Relaxed structures: R-3m Bi3Se4(0001) on I4/mmm Sr3Ti2O7(001)

7 cells of Bi3Se4(0001) on 8 of Sr3Ti2O7(001), with [10-10] along [010]; the film is strained by +4.0% and +2.9% in the plane and −5.7% along its normal. The learned potential PET-MAD placed the film on the substrate, for up to three pairs of terminations. DFT then relaxed up to 6 Å on each side of the interface, with the rest of the substrate held and the rest of the film rigid, and the same atoms of each slab alone.

The interface (21 Bi, 112 O, 28 Se, 48 Sr and 32 Ti atoms), relaxed in r2SCAN+rVV10:
241
Lattice="-7.7921 0 0 -3.896 -15.5841 0 0 0 44.8" pbc="T T F"
O -7.796 -11.691 7.218
O -3.9 -11.691 7.218
O -7.796 -7.795 7.218
O -3.9 -7.795 7.218
O -7.796 -3.899 7.218
O -3.9 -3.899 7.218
O -3.9 -0.003 7.218
O -0.004 -0.003 7.218
Sr -9.732 -13.633 7.419
Sr -5.836 -13.633 7.419
Sr -9.732 -9.736 7.419
Sr -5.836 -9.736 7.419
Sr -5.836 -5.84 7.419
Sr -1.94 -5.84 7.419
Sr -5.836 -1.944 7.419
Sr -1.94 -1.944 7.419
Ti -11.683 -15.582 9.127
Ti -7.787 -15.582 9.127
Ti -7.787 -11.686 9.127
Ti -3.891 -11.686 9.127
Ti -7.787 -7.79 9.127
Ti -3.891 -7.79 9.127
Ti -7.787 -3.894 9.127
Ti -3.891 -3.894 9.127
O -7.793 -13.638 9.167
O -3.897 -13.638 9.167
O -9.741 -11.69 9.167
O -5.845 -11.69 9.167
O -7.793 -9.742 9.167
O -3.897 -9.742 9.167
O -5.845 -7.794 9.167
O -1.949 -7.794 9.167
O -7.793 -5.846 9.167
O -3.897 -5.846 9.167
O -5.845 -3.898 9.167
O -1.949 -3.898 9.167
O -7.793 -1.95 9.167
O -3.897 -1.95 9.167
O -5.845 -0.002 9.167
O -1.949 -0.002 9.167
Sr -9.735 -13.635 11.15
Sr -5.839 -13.635 11.15
O -7.794 -11.69 11.135
O -3.898 -11.69 11.135
Sr -9.735 -9.739 11.15
Sr -5.839 -9.739 11.15
O -7.794 -7.794 11.135
O -3.898 -7.794 11.135
Sr -5.839 -5.843 11.15
Sr -1.943 -5.843 11.15
O -7.794 -3.898 11.135
O -3.898 -3.898 11.135
Sr -5.839 -1.947 11.15
Sr -1.943 -1.947 11.15
O -3.898 -0.002 11.135
O -0.002 -0.002 11.135
O -7.792 -13.636 13.075
O -3.896 -13.636 13.075
O -9.74 -11.688 13.075
Ti -7.792 -11.688 13.104
O -5.844 -11.688 13.075
Ti -3.896 -11.688 13.104
O -7.792 -9.74 13.075
O -3.896 -9.74 13.075
Ti -7.792 -7.792 13.104
O -5.844 -7.792 13.075
Ti -3.896 -7.792 13.104
O -1.948 -7.792 13.075
O -7.792 -5.844 13.075
O -3.896 -5.844 13.075
Ti -7.792 -3.896 13.104
O -5.844 -3.896 13.075
Ti -3.896 -3.896 13.104
O -1.948 -3.896 13.075
O -7.792 -1.948 13.075
O -3.896 -1.948 13.075
O -5.844 0 13.075
Ti -3.896 0 13.104
O -1.948 0 13.075
Ti 0 0 13.104
Sr -9.74 -13.636 14.873
Sr -5.844 -13.636 14.873
Sr -9.74 -9.74 14.873
Sr -5.844 -9.74 14.873
Sr -5.844 -5.844 14.873
Sr -1.948 -5.844 14.873
Sr -5.844 -1.948 14.873
Sr -1.948 -1.948 14.873
O -7.792 -11.688 15.061
O -3.896 -11.688 15.061
O -7.792 -7.792 15.061
O -3.896 -7.792 15.061
O -7.792 -3.896 15.061
O -3.896 -3.896 15.061
O -3.896 0 15.061
O 0 0 15.061
O -9.74 -13.636 17.348
O -5.844 -13.636 17.348
O -9.74 -9.74 17.348
O -5.844 -9.74 17.348
O -5.844 -5.844 17.348
O -1.948 -5.844 17.348
O -5.844 -1.948 17.348
O -1.948 -1.948 17.348
Sr -7.792 -11.688 17.536
Sr -3.896 -11.688 17.536
Sr -7.792 -7.792 17.536
Sr -3.896 -7.792 17.536
Sr -7.792 -3.896 17.536
Sr -3.896 -3.896 17.536
Sr -3.896 0 17.536
Sr 0 0 17.536
Ti -9.74 -13.636 19.304
O -7.792 -13.636 19.334
Ti -5.844 -13.636 19.304
O -3.896 -13.636 19.334
O -9.74 -11.688 19.334
O -5.844 -11.688 19.334
Ti -9.74 -9.74 19.304
O -7.792 -9.74 19.334
Ti -5.844 -9.74 19.304
O -3.896 -9.74 19.334
O -5.844 -7.792 19.334
O -1.948 -7.792 19.334
O -7.792 -5.844 19.334
Ti -5.844 -5.844 19.304
O -3.896 -5.844 19.334
Ti -1.948 -5.844 19.304
O -5.844 -3.896 19.334
O -1.948 -3.896 19.334
O -7.792 -1.948 19.334
Ti -5.844 -1.948 19.304
O -3.896 -1.948 19.334
Ti -1.948 -1.948 19.304
O -5.844 0 19.334
O -1.948 0 19.334
O -9.741 -13.636 21.272
O -5.84 -13.636 21.271
Sr -7.791 -11.689 21.276
Sr -3.895 -11.688 21.276
O -9.735 -9.74 21.271
O -5.846 -9.741 21.272
Sr -7.791 -7.793 21.277
Sr -3.894 -7.793 21.274
O -5.85 -5.844 21.272
O -1.939 -5.844 21.27
Sr -7.791 -3.896 21.277
Sr -3.894 -3.896 21.273
O -5.849 -1.947 21.272
O -1.94 -1.948 21.27
Sr -3.895 0.001 21.275
Sr 0.001 0.001 21.277
O -7.789 -13.639 23.231
O -3.893 -13.632 23.242
O -9.736 -11.686 23.234
O -5.842 -11.689 23.235
O -7.789 -9.742 23.245
O -3.893 -9.736 23.227
O -9.729 -7.79 23.23
O -5.849 -7.792 23.234
O -3.893 -5.843 23.218
O -5.849 -3.896 23.233
O -1.936 -3.896 23.229
O -3.893 -1.949 23.22
O -5.848 0.001 23.235
O -1.938 -0.001 23.231
Ti -9.737 -13.636 23.288
Ti -5.84 -13.637 23.288
Ti -9.736 -9.739 23.287
Ti -5.842 -9.741 23.287
O -7.788 -5.843 23.253
Ti -5.842 -5.844 23.285
Ti -1.943 -5.843 23.285
O -7.789 -1.947 23.252
Ti -5.842 -1.948 23.285
Ti -1.943 -1.949 23.286
Sr -11.682 -15.581 25.026
Sr -7.787 -11.696 25.016
Sr -3.891 -11.679 25.013
Sr -7.786 -7.794 25.027
Sr -3.891 -7.786 24.999
Sr -7.785 -3.896 25.03
Sr -3.892 -3.897 24.995
Sr -3.891 -0.007 25.002
O -9.731 -13.632 25.185
O -5.847 -13.643 25.184
O -9.746 -9.732 25.183
O -5.831 -9.742 25.185
O -5.822 -5.843 25.184
O -1.963 -5.841 25.181
O -1.962 -1.951 25.181
O -5.823 -1.949 25.184
Se -7.821 -10.519 28.144
Se -7.814 -6.059 28.102
Se -7.814 -1.595 28.108
Se -7.837 -14.967 28.191
Se -3.93 -12.728 28.155
Se -3.945 -8.284 28.199
Se -3.95 -3.834 28.213
Bi -5.264 -15.006 29.432
Bi -9.169 -12.709 29.43
Bi -5.274 -10.554 29.434
Bi -9.161 -8.268 29.428
Bi -5.29 -6.079 29.431
Bi -1.368 -3.846 29.427
Bi -5.287 -1.594 29.429
Se -10.459 -14.973 31.309
Se -6.547 -12.745 31.306
Se -2.644 -10.519 31.304
Se -6.567 -8.289 31.31
Se -2.627 -6.067 31.294
Se -6.573 -3.839 31.31
Se -2.63 -1.615 31.298
Bi -7.882 -14.989 32.839
Bi -3.986 -12.762 32.839
Bi -7.882 -10.536 32.839
Bi -3.986 -8.31 32.839
Bi -7.882 -6.083 32.839
Bi -3.986 -3.857 32.839
Bi -7.882 -1.631 32.839
Se -5.293 -14.988 34.38
Se -9.189 -12.762 34.38
Se -5.293 -10.535 34.38
Se -9.189 -8.309 34.38
Se -5.293 -6.083 34.38
Se -1.397 -3.856 34.38
Se -5.293 -1.63 34.38
Bi -10.498 -14.985 36.273
Bi -6.602 -12.759 36.273
Bi -2.706 -10.533 36.273
Bi -6.602 -8.306 36.273
Bi -2.706 -6.08 36.273
Bi -6.602 -3.854 36.273
Bi -2.706 -1.627 36.273
Se -7.905 -14.984 37.568
Se -4.009 -12.758 37.568
Se -7.905 -10.532 37.568
Se -4.009 -8.306 37.568
Se -7.905 -6.079 37.568
Se -4.009 -3.853 37.568
Se -7.905 -1.627 37.568

The strained slab of R-3m Bi3Se4(0001) alone (21 Bi and 28 Se atoms), relaxed in r2SCAN+rVV10:
49
Lattice="-7.7921 0 0 -3.896 -15.5841 0 0 0 23.04" pbc="T T F"
Se -7.81 -14.969 6.794
Se -3.914 -12.743 6.794
Se -7.81 -10.517 6.794
Se -3.914 -8.29 6.794
Se -7.81 -6.064 6.794
Se -3.914 -3.838 6.794
Se -7.81 -1.611 6.794
Bi -5.212 -14.967 8.084
Bi -9.108 -12.741 8.084
Bi -5.212 -10.515 8.084
Bi -9.108 -8.289 8.084
Bi -5.212 -6.062 8.084
Bi -1.316 -3.836 8.084
Bi -5.212 -1.61 8.084
Se -10.423 -14.966 9.987
Se -6.527 -12.739 9.987
Se -2.631 -10.513 9.987
Se -6.527 -8.287 9.987
Se -2.631 -6.061 9.987
Se -6.527 -3.834 9.987
Se -2.631 -1.608 9.987
Bi -7.829 -14.963 11.517
Bi -3.933 -12.737 11.517
Bi -7.829 -10.511 11.517
Bi -3.933 -8.284 11.517
Bi -7.829 -6.058 11.517
Bi -3.933 -3.832 11.517
Bi -7.829 -1.605 11.517
Se -5.24 -14.963 13.058
Se -9.136 -12.736 13.058
Se -5.24 -10.51 13.058
Se -9.136 -8.284 13.058
Se -5.24 -6.057 13.058
Se -1.343 -3.831 13.058
Se -5.24 -1.605 13.058
Bi -10.445 -14.96 14.951
Bi -6.549 -12.734 14.951
Bi -2.653 -10.507 14.951
Bi -6.549 -8.281 14.951
Bi -2.653 -6.055 14.951
Bi -6.549 -3.828 14.951
Bi -2.653 -1.602 14.951
Se -7.851 -14.959 16.246
Se -3.955 -12.733 16.246
Se -7.852 -10.507 16.246
Se -3.955 -8.28 16.246
Se -7.852 -6.054 16.246
Se -3.955 -3.828 16.246
Se -7.852 -1.601 16.246
